Relaxed crystal structures

BaMn(CO3)2 (R-3m), relaxed in r2SCAN+U:
{"group": "R-3m", "cell": {"a": 5.104, "c": 17.101}, "sites": [["Ba", "3a", 0, 0, 0], ["Mn", "3b", 0, 0, 0.5], ["C", "6c", 0, 0, 0.2444], ["O", "18h", 0.1452, -0.1452, 0.2465]]}

MnReO4 (C2/m), relaxed in r2SCAN+U:
{"group": "C2/m", "cell": {"a": 9.583, "b": 5.817, "c": 4.812, "beta": 93.14}, "sites": [["Re", "4g", 0, 0.7274, 0], ["Mn", "4i", 0.2322, 0, 0.5118], ["O", "8j", 0.138, 0.2613, 0.2779], ["O", "4i", 0.3935, 0, 0.2061], ["O", "4i", 0.0871, 0, 0.8243]]}

MnOsO4 (C2/m), relaxed in r2SCAN+U:
{"group": "C2/m", "cell": {"a": 9.436, "b": 5.681, "c": 4.883, "beta": 95.91}, "sites": [["Os", "4g", 0, 0.7284, 0], ["Mn", "4i", 0.2402, 0, 0.5044], ["O", "8j", 0.1434, 0.2605, 0.3197], ["O", "4i", 0.3851, 0, 0.1779], ["O", "4i", 0.0904, 0, 0.8445]]}
